Relaxed point defects in Sr2Ca2As2O (I4/mmm)

Each is one defect in a periodic cell, named by the atoms that it adds and removes. Nearby atoms may have rearranged, and its site needn't be the most stable one. Unless it was free, the lattice is the bulk crystal's, which may come from another functional.

Sr in place of one As atom (As13Ca14O7Sr15, charge +5), relaxed in r2SCAN+rVV10:
49
Lattice="9.1996 -4.5998 0 2.2999 6.8997 -8.0283 2.2999 6.8997 8.0283" pbc="T T T"
O 11.4 2.307 -7.975
Ca 6.864 4.614 -7.966
As 9.141 4.607 -5.9
As 4.504 4.668 -5.736
Sr 10.985 2.307 -5.575
Sr 6.9 2.262 -5.276
Sr 7.164 6.905 -5.339
Sr 4.256 6.894 -3.77
Sr 9.049 -0.206 -2.696
Sr 8.991 4.754 -2.682
Sr 4.795 4.01 -2.571
Sr 4.762 9.768 -2.577
As 7.064 2.208 -2.073
As 11.415 6.838 -2.087
As 6.693 6.918 -2.122
As 2.275 2.324 -2.017
Ca 11.382 9.179 -0.162
O 9.173 4.584 -0.083
Ca 9.126 -2.305 0.018
Ca 6.9 -0.027 -0.017
O 9.219 0 -0.018
O 4.567 4.577 -0.002
Ca 9.103 6.91 0.05
O 4.541 9.221 -0.041
O 9.115 9.204 0.005
Ca 2.268 0.025 0.104
O 4.595 0.008 0.102
Ca 6.877 4.583 0.093
Ca 11.45 4.725 0.141
Ca 6.853 9.249 0.111
Ca 4.563 11.532 0.125
Ca 4.6 2.259 0.195
Ca 9.093 2.286 0.154
Ca 2.281 4.443 0.21
Ca 4.671 6.91 0.164
As 11.478 2.294 2
As 6.896 2.326 2.165
As 6.872 6.921 2.155
As 11.395 6.876 2.154
As 2.241 2.23 2.303
Sr 9.122 -0.023 2.815
Sr 9.124 4.595 2.816
Sr 4.653 4.664 2.83
Sr 4.558 9.209 2.847
Sr 11.476 2.335 5.291
Sr 6.809 2.353 5.324
Sr 6.891 6.879 5.35
As 9.142 4.563 5.944
As 4.626 4.742 6.03

Sr in place of one As atom (As13Ca14O7Sr15, charge -1), loosely relaxed in r2SCAN+rVV10:
49
Lattice="9.1996 -4.5998 0 2.2999 6.8997 -8.0283 2.2999 6.8997 8.0283" pbc="T T T"
Ca 6.911 4.595 -8
As 4.624 4.617 -5.905
As 9.22 4.556 -5.882
Sr 2.339 6.867 -5.666
Sr 6.991 2.288 -5.262
Sr 6.783 6.936 -5.248
Sr 9.106 -0.084 -2.755
Sr 11.404 2.356 -2.716
Sr 4.757 4.463 -2.705
Sr 9.003 4.807 -2.698
Sr 4.665 9.24 -2.749
As 2.303 2.307 -2.115
As 6.947 2.287 -2.084
As 6.886 6.934 -2.074
As 11.487 6.873 -2.115
Ca 9.196 -2.299 -0.053
Ca 2.336 0.012 -0.092
Ca 11.491 9.171 -0.073
Ca 4.622 11.481 -0.073
O 4.609 -0.002 -0.01
Ca 4.619 2.299 0.015
O 4.606 4.611 -0.015
O 9.205 4.585 0.002
O 9.212 9.197 0.012
Ca 6.892 -0.026 0.072
O 9.171 -0.042 0.116
Ca 9.147 2.263 0.116
Ca 2.291 4.542 0.069
Ca 6.905 4.602 0.067
Ca 11.523 4.653 0.099
Ca 4.661 6.934 0.097
Ca 9.198 6.901 0.053
O 4.641 9.232 0.121
Ca 6.921 9.218 0.054
As 2.325 2.298 2.089
As 6.877 2.295 2.141
As 2.306 6.893 2.091
As 6.934 6.893 2.149
As 11.509 6.904 2.09
Sr 9.199 -0.101 2.777
Sr 4.587 4.584 2.773
Sr 9.215 4.603 2.777
Sr 4.625 9.298 2.781
Sr 2.312 6.895 5.243
Sr 6.879 2.294 5.297
Sr 6.942 6.901 5.292
As 4.622 4.596 5.92
As 9.188 4.585 5.929
O 2.315 6.891 7.907

Sr in place of one As atom (As13Ca14O7Sr15, charge +2, atomic moments summing to 0.3 μB), loosely relaxed in r2SCAN+rVV10:
49
Lattice="9.1996 -4.5998 0 2.2999 6.8997 -8.0283 2.2999 6.8997 8.0283" pbc="T T T"
Ca 6.935 4.561 -7.939
As 4.643 4.488 -5.865
As 9.248 4.546 -5.787
Sr 2.278 6.347 -5.441
Sr 6.978 2.219 -5.212
Sr 6.831 6.876 -5.231
Sr 11.515 4.244 -3.774
Sr 9.093 -0.129 -2.672
Sr 4.624 4.505 -2.677
Sr 8.701 4.663 -2.597
Sr 5.132 9.28 -2.62
As 11.519 6.783 -2.142
As 6.83 2.24 -2.032
As 2.274 2.294 -2.043
As 6.884 6.898 -2.008
Ca 4.632 11.41 -0.089
Ca 2.314 -0.036 0.047
O 9.189 -0.003 0.027
Ca 9.153 2.297 -0.046
O 4.561 4.589 0.036
O 9.163 4.563 -0.022
Ca 4.623 6.884 0.025
Ca 11.512 9.136 0.012
O 4.639 9.154 -0.04
Ca 9.185 -2.348 0.138
O 4.594 -0.034 0.137
Ca 6.88 -0.025 0.086
Ca 4.58 2.269 0.084
Ca 2.282 4.532 0.082
Ca 11.496 4.59 0.053
Ca 9.195 6.853 0.066
O 9.24 9.149 0.062
O 4.609 13.705 0.057
Ca 6.852 4.566 0.158
Ca 6.96 9.148 0.175
As 11.501 2.311 2.07
As 11.475 6.768 2.109
As 2.258 2.306 2.228
As 6.86 2.303 2.175
As 6.902 6.862 2.179
Sr 9.194 0.276 2.691
Sr 4.599 4.639 2.79
Sr 9.182 4.55 2.793
Sr 4.603 9.122 2.796
Sr 2.334 6.919 5.32
Sr 6.918 6.876 5.349
Sr 6.921 2.291 5.359
As 9.218 4.539 5.993
As 4.705 4.63 5.982

Sr in place of one As atom (As13Ca14O7Sr15, charge +4, atomic moments summing to 0.2 μB), relaxed in r2SCAN+rVV10:
49
Lattice="9.1996 -4.5998 0 2.2999 6.8997 -8.0283 2.2999 6.8997 8.0283" pbc="T T T"
Ca 6.859 4.614 -7.962
O 11.403 2.309 -7.927
As 9.137 4.613 -5.903
As 4.515 4.639 -5.741
Sr 10.958 2.305 -5.493
Sr 6.88 2.257 -5.276
Sr 7.189 6.906 -5.333
Sr 4.309 6.893 -3.799
Sr 9.093 -0.162 -2.693
Sr 9.048 4.709 -2.686
Sr 4.738 4.026 -2.56
Sr 4.719 9.754 -2.566
As 7.022 2.213 -2.076
As 6.742 6.907 -2.12
As 11.414 6.892 -2.085
As 2.264 2.285 -2.014
O 9.172 4.585 -0.084
Ca 11.39 9.194 -0.135
Ca 9.138 -2.306 0.042
Ca 6.9 -0.024 -0.027
O 9.212 -0.001 -0.013
O 4.568 4.57 -0.005
Ca 9.113 6.908 0.041
O 4.543 9.228 -0.03
O 9.117 9.207 0.017
Ca 2.261 0.019 0.117
O 4.593 0.004 0.11
Ca 9.118 2.288 0.118
Ca 6.877 4.586 0.076
Ca 11.45 4.693 0.102
Ca 4.632 6.906 0.112
Ca 6.849 9.235 0.101
Ca 4.592 2.258 0.192
Ca 2.281 4.484 0.162
Ca 4.553 11.538 0.151
As 11.477 2.295 2.04
As 6.856 6.912 2.147
As 11.388 6.866 2.149
As 6.907 2.328 2.157
As 2.255 2.259 2.29
Sr 9.142 0 2.802
Sr 9.139 4.597 2.805
Sr 4.631 4.667 2.819
Sr 4.541 9.181 2.833
Sr 11.471 2.335 5.304
Sr 6.817 2.357 5.326
Sr 6.879 6.876 5.352
As 9.154 4.58 5.945
As 4.609 4.723 6.029

Ca in place of one O atom (As14Ca15O6Sr14, charge +2), relaxed in r2SCAN+rVV10:
49
Lattice="9.1996 -4.5998 0 2.2999 6.8997 -8.0283 2.2999 6.8997 8.0283" pbc="T T T"
Ca 6.845 4.598 -7.995
As 9.158 4.58 -5.852
As 4.57 4.696 -5.914
Sr 6.829 2.369 -5.218
Sr 6.856 6.874 -5.224
Sr 11.47 2.336 -5.1
Sr 9.183 0.058 -2.665
Sr 9.143 4.594 -2.654
Sr 4.602 4.681 -2.663
Sr 4.536 9.129 -2.672
As 2.345 2.421 -2.104
As 6.933 2.334 -2.023
As 11.47 2.315 -1.972
As 6.841 6.89 -2.008
As 11.372 6.852 -2.047
Ca 9.193 -2.317 -0.072
Ca 4.562 11.538 -0.133
Ca 2.312 0.005 -0.015
O 4.601 -0.008 -0.024
Ca 4.59 2.278 -0.037
O 9.184 -0.036 0.06
Ca 9.163 2.291 0.108
Ca 2.277 4.598 0.063
O 4.571 4.579 0.118
Ca 6.859 4.597 0.076
Ca 11.436 4.621 0.085
Ca 9.119 6.903 0.097
Ca 6.839 9.203 0.066
O 9.121 9.198 0.101
O 4.538 9.257 0.077
Ca 6.902 -0.029 0.165
O 9.144 4.607 0.163
Ca 4.544 6.91 0.162
Ca 11.374 9.207 0.177
As 2.233 2.218 2.113
As 6.895 2.232 2.185
As 11.417 6.971 2.172
As 11.405 2.292 2.277
As 6.768 6.928 2.283
Sr 4.572 4.176 2.685
Sr 4.581 9.662 2.668
Sr 9.157 -0.137 2.773
Sr 9.128 4.628 2.783
Sr 4.396 6.924 4.255
Ca 10.651 2.246 5.258
Sr 6.8 2.231 5.359
Sr 7.307 6.925 5.438
As 4.581 4.507 5.922
As 9.156 4.575 5.992

Ca in place of one O atom (As14Ca15O6Sr14, charge +4), loosely relaxed in r2SCAN+rVV10:
49
Lattice="9.1996 -4.5998 0 2.2999 6.8997 -8.0283 2.2999 6.8997 8.0283" pbc="T T T"
Ca 6.845 4.602 -7.97
As 9.199 4.543 -5.868
As 4.513 4.746 -5.937
Sr 6.809 2.383 -5.203
Sr 6.867 6.86 -5.201
Sr 11.437 2.337 -5.002
Sr 9.171 0.068 -2.663
Sr 4.599 4.664 -2.657
Sr 4.534 9.116 -2.666
Sr 9.135 4.616 -2.638
As 2.22 2.308 -2.075
As 6.928 2.336 -2.036
As 11.471 2.309 -1.953
As 6.84 6.89 -2.021
As 11.443 6.947 -2.02
Ca 4.6 2.284 -0.076
Ca 4.542 11.43 -0.087
Ca 9.178 -2.198 0.014
Ca 2.412 0.016 -0.021
O 4.617 -0.012 -0.037
O 9.174 -0.008 0.074
Ca 9.15 2.305 0.098
Ca 2.269 4.614 0.056
O 4.555 4.563 0.102
Ca 6.854 4.598 0.085
Ca 11.427 4.601 0.086
Ca 9.108 6.899 0.092
O 4.533 9.242 0.089
Ca 6.834 9.179 0.077
O 9.103 9.217 0.087
Ca 11.282 9.201 0.147
Ca 6.893 0.009 0.197
O 9.149 4.614 0.152
Ca 4.558 6.9 0.161
As 2.184 2.164 2.1
As 6.88 2.248 2.204
As 11.426 2.291 2.234
As 11.465 7.026 2.15
As 6.851 6.915 2.256
Sr 4.505 4.128 2.671
Sr 4.561 9.666 2.703
Sr 9.145 -0.111 2.796
Sr 9.128 4.627 2.763
Sr 4.52 6.9 4.15
Ca 10.762 2.251 5.099
Sr 6.773 2.257 5.357
Sr 7.367 6.872 5.437
As 9.227 4.491 6.029
As 4.489 4.599 5.957

Ca in place of one O atom (As14Ca15O6Sr14, charge +3, atomic moments summing to 0.2 μB), relaxed in r2SCAN+rVV10:
49
Lattice="9.1996 -4.5998 0 2.2999 6.8997 -8.0283 2.2999 6.8997 8.0283" pbc="T T T"
Ca 6.843 4.6 -7.982
As 9.175 4.565 -5.861
As 4.545 4.716 -5.924
Sr 6.824 2.373 -5.212
Sr 6.857 6.871 -5.21
Sr 11.451 2.337 -5.052
Sr 9.174 0.055 -2.663
Sr 4.593 4.671 -2.661
Sr 4.529 9.126 -2.669
Sr 9.14 4.606 -2.647
As 2.27 2.346 -2.09
As 6.926 2.333 -2.029
As 11.466 2.31 -1.965
As 6.841 6.895 -2.012
As 11.409 6.903 -2.03
Ca 4.594 2.277 -0.058
Ca 4.546 11.494 -0.095
Ca 9.175 -2.266 -0.015
Ca 2.353 0.01 -0.016
O 4.604 -0.012 -0.03
O 9.177 -0.029 0.069
Ca 9.156 2.295 0.102
Ca 2.269 4.604 0.06
O 4.56 4.57 0.105
Ca 6.856 4.598 0.081
Ca 11.431 4.611 0.085
Ca 9.114 6.902 0.096
Ca 6.835 9.195 0.068
O 9.113 9.21 0.087
O 4.534 9.256 0.086
Ca 6.896 -0.012 0.186
O 9.147 4.608 0.152
Ca 4.548 6.905 0.155
Ca 11.334 9.204 0.157
As 2.204 2.198 2.103
As 6.885 2.238 2.191
As 11.438 6.997 2.159
As 11.418 2.292 2.266
As 6.821 6.925 2.257
Sr 4.535 4.141 2.671
Sr 4.56 9.675 2.683
Sr 9.15 -0.107 2.793
Sr 9.135 4.617 2.775
Sr 4.495 6.913 4.165
Ca 10.753 2.253 5.215
Sr 6.798 2.25 5.356
Sr 7.344 6.89 5.44
As 4.519 4.572 5.936
As 9.189 4.529 6.01

Ca in place of one As atom (As13Ca15O7Sr14, charge +1, atomic moments summing to 0.6 μB), loosely relaxed in r2SCAN+rVV10:
49
Lattice="9.1996 -4.5998 0 2.2999 6.8997 -8.0283 2.2999 6.8997 8.0283" pbc="T T T"
Ca 6.93 4.579 -7.997
As 4.639 4.561 -5.957
As 9.255 4.521 -5.841
Sr 2.365 6.738 -5.63
Sr 6.776 6.9 -5.264
Sr 6.943 2.307 -5.243
Sr 9.082 -0.149 -2.707
Ca 11.427 2.788 -2.681
Sr 4.569 4.628 -2.731
Sr 8.872 4.845 -2.685
Sr 4.915 9.366 -2.732
As 2.301 2.286 -2.076
As 6.945 2.304 -2.082
As 11.505 6.713 -2.111
As 6.871 6.953 -2.044
Ca 2.341 -0.018 -0.074
Ca 4.632 11.45 -0.072
Ca 9.204 -2.317 0.01
O 4.613 -0.007 0.023
O 9.187 -0.018 0.028
Ca 4.602 2.3 0.027
O 9.181 4.592 0.04
Ca 11.494 9.149 -0.038
O 4.61 9.195 -0.002
O 9.223 9.177 -0.012
Ca 6.892 -0.021 0.085
Ca 9.125 2.288 0.114
Ca 2.288 4.574 0.087
O 4.589 4.605 0.07
Ca 6.878 4.591 0.062
Ca 4.652 6.919 0.127
Ca 9.186 6.891 0.076
Ca 6.932 9.192 0.079
Ca 11.491 4.665 0.196
As 2.27 2.273 2.141
As 11.484 2.302 2.133
As 11.494 6.898 2.135
As 6.865 2.28 2.163
As 6.926 6.903 2.167
Sr 4.629 4.624 2.748
Sr 9.194 -0.07 2.785
Sr 9.151 4.571 2.8
Sr 4.644 9.254 2.817
Sr 6.889 2.278 5.321
Sr 2.321 6.897 5.278
Sr 6.938 6.927 5.317
As 9.201 4.544 5.95
As 4.68 4.624 5.916
O 2.313 6.853 7.954

Ca in place of one As atom (As13Ca15O7Sr14, charge +3), loosely relaxed in r2SCAN+rVV10:
49
Lattice="9.1996 -4.5998 0 2.2999 6.8997 -8.0283 2.2999 6.8997 8.0283" pbc="T T T"
Ca 6.905 4.601 -8.005
As 9.226 4.557 -5.904
As 4.572 4.652 -5.888
Sr 11.493 2.303 -5.724
Sr 6.995 2.299 -5.296
Sr 6.821 6.896 -5.292
Sr 8.969 -0.224 -2.732
Sr 4.843 4.332 -2.725
Sr 8.985 4.836 -2.731
Sr 4.834 9.424 -2.729
Ca 2.335 6.867 -2.555
As 7.054 2.271 -2.099
As 2.328 2.404 -2.11
As 11.48 6.806 -2.119
As 6.757 6.912 -2.104
Ca 9.177 -2.286 -0.061
Ca 2.337 0.026 -0.098
Ca 11.468 9.17 -0.099
Ca 4.623 11.487 -0.063
O 4.611 0.007 -0.018
O 9.21 0.003 -0.043
O 4.601 4.602 -0.007
O 9.201 4.599 -0.007
O 4.596 9.197 -0.038
O 9.193 9.195 -0.011
Ca 6.893 -0.025 0.073
Ca 4.637 2.289 0.061
Ca 6.902 4.597 0.065
Ca 9.167 6.911 0.064
Ca 6.912 9.23 0.071
Ca 9.093 2.289 0.16
Ca 2.304 4.475 0.176
Ca 11.498 4.723 0.161
Ca 4.715 6.913 0.173
As 2.301 6.901 2.035
As 2.274 2.249 2.159
As 6.868 2.289 2.159
As 6.943 6.912 2.158
As 11.534 6.942 2.151
Sr 9.164 -0.077 2.779
Sr 4.662 4.628 2.763
Sr 9.153 4.564 2.761
Sr 4.64 9.272 2.785
Sr 2.306 6.898 5.226
Sr 6.86 2.298 5.296
Sr 6.947 6.901 5.302
As 9.166 4.526 5.911
As 4.65 4.661 5.914
O 2.303 6.9 7.915

Ca in place of one As atom (As13Ca15O7Sr14, charge -1), relaxed in r2SCAN+rVV10:
49
Lattice="9.1996 -4.5998 0 2.2999 6.8997 -8.0283 2.2999 6.8997 8.0283" pbc="T T T"
Ca 6.912 4.591 -8.015
As 4.637 4.6 -5.944
As 9.225 4.585 -5.916
Sr 2.4 6.924 -5.658
Sr 6.974 2.326 -5.264
Sr 6.754 6.923 -5.25
Sr 8.979 -0.187 -2.748
Ca 11.327 2.291 -2.704
Sr 4.744 4.512 -2.715
Sr 9.021 4.836 -2.705
Sr 4.667 9.22 -2.719
As 2.291 2.302 -2.129
As 6.929 2.299 -2.092
As 11.499 6.844 -2.074
As 6.892 6.929 -2.069
Ca 9.219 -2.289 -0.056
Ca 2.345 -0.002 -0.108
O 4.61 0 -0.031
O 9.189 -0.007 0.006
Ca 4.61 2.305 0.012
Ca 2.309 4.583 0.026
O 4.611 4.613 0.01
Ca 6.902 4.611 0.042
O 9.21 4.597 0.027
Ca 6.927 9.202 0.039
O 9.221 9.189 -0.004
Ca 11.5 9.184 -0.046
Ca 4.645 11.478 -0.049
Ca 6.886 -0.005 0.086
Ca 9.167 2.288 0.084
Ca 4.634 6.931 0.116
Ca 9.217 6.902 0.066
O 4.64 9.226 0.115
Ca 11.526 4.627 0.154
As 2.332 2.331 2.043
As 6.888 2.29 2.132
As 6.948 6.899 2.148
As 2.293 6.877 2.158
As 11.557 6.949 2.157
Sr 9.232 -0.09 2.789
Sr 9.163 4.55 2.771
Sr 4.586 4.58 2.761
Sr 4.657 9.276 2.79
Sr 6.872 2.281 5.296
Sr 2.319 6.879 5.271
Sr 6.928 6.918 5.286
As 4.621 4.585 5.911
As 9.169 4.553 5.925
O 2.324 6.896 7.934

Ca in place of one As atom (As13Ca15O7Sr14, charge -3, atomic moments summing to 0.5 μB), relaxed in r2SCAN+rVV10:
49
Lattice="9.1996 -4.5998 0 2.2999 6.8997 -8.0283 2.2999 6.8997 8.0283" pbc="T T T"
As 4.664 4.573 -5.977
As 9.153 4.624 -5.978
Sr 2.3 6.899 -5.505
Sr 6.782 6.898 -5.251
Sr 7.007 2.311 -5.249
Sr 9.091 -0.082 -2.793
Sr 4.686 4.504 -2.757
Sr 9.095 4.706 -2.775
Sr 4.697 9.277 -2.776
Ca 11.489 2.279 -2.592
As 2.283 2.291 -2.094
As 6.875 2.289 -2.076
As 6.903 6.917 -2.077
As 11.512 6.928 -2.097
Ca 9.186 -2.295 -0.029
Ca 2.314 0.006 -0.046
O 4.589 0.008 -0.037
Ca 6.878 -0.004 0.049
Ca 4.6 2.306 0.013
Ca 6.911 4.59 0.019
O 9.213 4.573 -0.004
Ca 9.217 6.889 0.009
Ca 6.931 9.199 0.047
O 9.218 9.189 -0.029
Ca 11.494 9.194 -0.044
Ca 4.624 11.496 -0.027
O 9.164 -0.039 0.133
Ca 9.175 2.257 0.094
Ca 2.292 4.565 0.089
O 4.624 4.604 0.069
Ca 11.533 4.63 0.066
Ca 4.648 6.926 0.118
O 4.648 9.233 0.121
As 2.337 2.3 2.072
As 6.883 2.289 2.141
As 6.957 6.891 2.145
As 11.483 6.883 2.058
As 2.31 6.903 2.158
Sr 9.181 -0.121 2.789
Sr 4.604 4.594 2.751
Sr 9.213 4.589 2.75
Sr 4.615 9.334 2.796
Sr 6.9 2.279 5.292
Sr 2.311 6.901 5.28
Sr 6.917 6.923 5.292
As 4.614 4.605 5.902
As 9.181 4.592 5.906
Ca 6.903 4.598 8.016
O 2.304 6.901 7.957

Ca in place of one As atom (As13Ca15O7Sr14, charge +2, atomic moments summing to 0.3 μB), loosely relaxed in r2SCAN+rVV10:
49
Lattice="9.1996 -4.5998 0 2.2999 6.8997 -8.0283 2.2999 6.8997 8.0283" pbc="T T T"
Ca 6.94 4.57 -7.993
As 4.682 4.555 -5.953
As 9.317 4.482 -5.775
Sr 2.546 6.74 -5.671
Sr 7.002 2.297 -5.254
Sr 6.8 6.953 -5.313
Ca 10.808 2.787 -2.798
Sr 4.778 9.304 -2.767
Sr 9.042 -0.25 -2.7
Sr 4.637 4.563 -2.743
Sr 8.799 5.068 -2.713
As 2.325 2.33 -2.127
As 7.099 2.327 -2.111
As 11.479 6.744 -2.105
As 6.789 7.01 -2.072
Ca 2.381 -0.01 -0.159
Ca 4.659 11.44 -0.101
Ca 9.224 -2.327 0.023
O 4.648 -0.01 -0.016
Ca 4.631 2.306 -0.007
Ca 2.286 4.566 0.041
O 4.595 4.614 -0.048
O 9.201 4.598 0.016
Ca 4.615 6.913 0.034
Ca 11.523 9.144 -0.005
O 4.609 9.18 0.008
O 9.242 9.177 0.023
Ca 6.916 -0.036 0.108
O 9.185 -0.049 0.089
Ca 6.893 4.6 0.072
Ca 9.2 6.905 0.115
Ca 6.935 9.185 0.059
Ca 9.12 2.273 0.171
Ca 11.503 4.681 0.171
As 2.329 2.277 2.071
As 2.304 6.89 2.086
As 6.92 6.884 2.14
As 6.867 2.281 2.156
As 11.583 6.912 2.178
Sr 4.625 4.62 2.744
Sr 9.228 -0.092 2.78
Sr 9.16 4.546 2.795
Sr 4.662 9.201 2.771
Sr 6.893 2.303 5.313
Sr 2.323 6.884 5.253
Sr 6.981 6.887 5.283
As 4.668 4.603 5.887
As 9.203 4.524 5.961
O 2.354 6.849 7.944

One O vacancy (As32Ca32O15Sr32, charge +2), loosely relaxed in r2SCAN+rVV10:
111
Lattice="-9.1996 -9.1996 0 9.1996 -9.1996 0 0 0 16.0566" pbc="T T T"
Ca 0 -15.963 -0.001
Ca -2.309 -13.775 0
O 0 -13.78 0.001
Ca 2.309 -13.776 0
Ca -4.579 -11.508 0
Ca 0 -11.489 0
Ca 4.578 -11.508 0
O -4.581 -9.2 0.001
Ca -2.29 -9.2 0.001
O 0 -9.2 0
Ca 2.29 -9.199 -0.001
O 4.582 -9.2 -0.001
Ca 6.766 -9.2 -0.001
Ca -4.578 -6.891 0
Ca 0 -6.91 0
Ca 4.579 -6.891 0
O -4.6 -4.6 0
Ca -2.309 -4.623 0
O 0 -4.62 0
Ca 2.309 -4.624 0
O 4.6 -4.6 0
Ca 0 -2.437 -0.001
As -2.307 -11.507 2.119
As 2.307 -11.505 2.119
As -6.96 -6.964 2.08
As 6.962 -6.962 2.08
As -2.307 -6.892 2.119
As 2.308 -6.892 2.119
As -2.238 -2.237 2.079
As 2.239 -2.237 2.079
Sr -4.599 -4.601 2.743
Sr 4.6 -4.599 2.743
Sr 0.001 -13.771 2.773
Sr -4.572 -9.2 2.772
Sr 0 -9.199 2.754
Sr 4.573 -9.2 2.772
Sr 0.001 -4.628 2.772
Sr 0.001 -0.001 2.996
Sr -2.296 -11.496 5.306
Sr 2.296 -11.496 5.306
Sr 6.886 -11.511 5.316
Sr -6.889 -6.888 5.315
Sr -2.297 -6.904 5.306
Sr 2.296 -6.904 5.306
Sr 6.887 -6.888 5.316
Sr 2.311 -2.311 5.315
As 0 -13.799 5.913
As -4.601 -9.199 5.915
As 0.001 -9.2 5.908
As 4.598 -9.199 5.913
As -4.601 -4.601 5.901
As -0.001 -4.601 5.914
As 4.599 -4.6 5.901
As 0 0 5.977
Ca 0 -16.09 8.027
Ca -2.299 -13.795 8.028
Ca 2.299 -13.795 8.028
Ca -4.595 -11.499 8.029
O -2.299 -11.499 8.028
Ca 0 -11.495 8.028
O 2.299 -11.499 8.028
Ca 4.595 -11.499 8.028
Ca -6.891 -9.2 8.029
Ca -2.296 -9.2 8.028
Ca 2.296 -9.2 8.029
Ca 6.891 -9.2 8.026
O -6.895 -6.896 8.028
Ca -4.595 -6.9 8.029
O -2.299 -6.9 8.028
Ca 0 -6.904 8.029
O 2.299 -6.9 8.028
Ca 4.595 -6.901 8.028
O 6.896 -6.896 8.028
Ca -2.299 -4.604 8.028
Ca 2.299 -4.604 8.029
O -2.304 -2.304 8.028
Ca 0 -2.31 8.028
O 2.304 -2.304 8.028
As 0.001 -13.8 10.142
As -4.599 -9.2 10.143
As -0.001 -9.199 10.149
As 4.602 -9.2 10.141
As 0.001 -4.599 10.143
As 0 0 10.081
As -4.599 -4.599 10.156
As 4.601 -4.6 10.156
Sr -6.885 -6.887 10.74
Sr 6.887 -6.887 10.741
Sr -2.312 -2.313 10.741
Sr 2.314 -2.313 10.74
Sr -2.296 -11.496 10.75
Sr 2.297 -11.495 10.751
Sr -2.296 -6.903 10.75
Sr 2.297 -6.904 10.751
Sr -0.001 0 13.073
Sr -0.001 -13.771 13.285
Sr -4.574 -9.2 13.285
Sr 0 -9.2 13.302
Sr 4.572 -9.199 13.285
Sr -4.601 -4.599 13.314
Sr -0.001 -4.628 13.284
Sr 4.6 -4.601 13.314
As -2.308 -11.507 13.938
As 2.307 -11.507 13.938
As -2.307 -6.894 13.939
As 2.307 -6.893 13.938
As 6.958 -11.437 13.976
As -6.96 -6.962 13.976
As 6.96 -6.961 13.977
As 2.239 -2.239 13.976
Ca -6.766 -9.199 16.055

One As vacancy (As31Ca32O16Sr32, charge +2, atomic moments summing to 0.2 μB), relaxed in r2SCAN+rVV10:
111
Lattice="-9.1996 -9.1996 0 9.1996 -9.1996 0 0 0 16.0566" pbc="T T T"
Ca 0 -11.499 0.001
Ca -2.299 -9.2 0.001
O -0.001 -9.2 0.002
Ca 2.298 -9.2 0.001
Ca 0 -6.902 0.001
O -4.6 -4.6 0
O 4.6 -4.6 0
O -0.001 0 0.007
As -2.304 -11.505 2.117
As 2.306 -11.505 2.116
As -6.912 -6.914 2.125
As -2.304 -6.895 2.116
As 2.306 -6.895 2.117
As 6.914 -6.913 2.124
As -2.286 -2.287 2.125
As 2.287 -2.286 2.125
Sr 0 0 2.622
Sr 0.001 -13.804 2.716
Sr -4.603 -9.2 2.716
Sr 0 -9.2 2.717
Sr 4.604 -9.2 2.716
Sr -4.6 -4.6 2.692
Sr 0 -4.596 2.716
Sr 4.6 -4.6 2.691
Sr -2.292 -11.489 5.269
Sr 2.29 -11.49 5.268
Sr -2.291 -6.909 5.268
Sr 2.289 -6.909 5.268
Sr -6.775 -6.773 5.276
Sr 6.772 -6.773 5.274
Sr -2.427 -2.426 5.276
Sr 2.425 -2.426 5.275
As -0.002 -13.854 5.902
As -4.659 -9.2 5.904
As -0.001 -9.2 5.899
As 4.657 -9.199 5.904
As -4.601 -4.6 5.902
As 4.598 -4.6 5.901
As -0.001 -4.544 5.902
Ca -2.309 -13.79 8.032
Ca 2.308 -13.791 8.031
Ca -4.593 -11.506 8.031
O -2.302 -11.5 8.008
Ca -0.001 -11.496 8.022
O 2.3 -11.5 8.007
Ca 4.591 -11.506 8.031
Ca -2.297 -9.2 8.02
Ca 2.296 -9.2 8.02
O -6.916 -6.916 7.957
Ca -4.592 -6.893 8.031
O -2.301 -6.899 8.007
Ca 0 -6.903 8.021
O 2.301 -6.9 8.008
Ca 4.592 -6.893 8.031
O 6.915 -6.915 7.959
Ca -2.309 -4.609 8.031
Ca 2.308 -4.609 8.031
O -2.284 -2.284 7.955
O 2.284 -2.285 7.96
Ca 0 -16.008 8.106
Ca -6.813 -9.199 8.104
Ca 6.812 -9.2 8.105
Ca -0.001 -2.391 8.105
As -0.001 0 10.027
As 0 -13.802 10.139
As -4.604 -9.2 10.139
As 0 -9.2 10.13
As 4.604 -9.2 10.14
As -4.599 -4.6 10.125
As 0 -4.596 10.139
As 4.6 -4.6 10.126
Sr -2.293 -11.492 10.775
Sr 2.293 -11.492 10.775
Sr -6.876 -6.876 10.801
Sr -2.293 -6.907 10.775
Sr 2.293 -6.907 10.775
Sr 6.876 -6.876 10.799
Sr -2.324 -2.324 10.8
Sr 2.324 -2.324 10.8
Sr 0 -13.785 13.328
Sr -9.197 -9.2 13.297
Sr -4.587 -9.2 13.328
Sr 0 -9.2 13.328
Sr 4.584 -9.2 13.328
Sr -4.601 -4.601 13.328
Sr 0.001 -4.615 13.328
Sr 4.598 -4.599 13.328
As -2.303 -11.503 13.935
As 2.302 -11.502 13.935
As -6.906 -6.906 13.935
As -2.302 -6.899 13.935
As 2.3 -6.899 13.934
As 6.905 -6.906 13.934
As -2.295 -2.295 13.935
As 2.293 -2.295 13.934
Ca 0 -16.094 16.034
Ca -2.298 -13.795 16.05
O 0 -13.8 16.049
Ca 2.297 -13.795 16.05
Ca -4.596 -11.498 16.049
Ca 4.595 -11.498 16.05
Ca -6.894 -9.2 16.033
O -4.601 -9.2 16.049
O 4.599 -9.2 16.048
Ca 6.893 -9.2 16.034
Ca -4.595 -6.903 16.05
Ca 4.595 -6.903 16.05
Ca -2.297 -4.605 16.05
O 0 -4.6 16.049
Ca 2.297 -4.605 16.05
Ca 0 -2.306 16.034
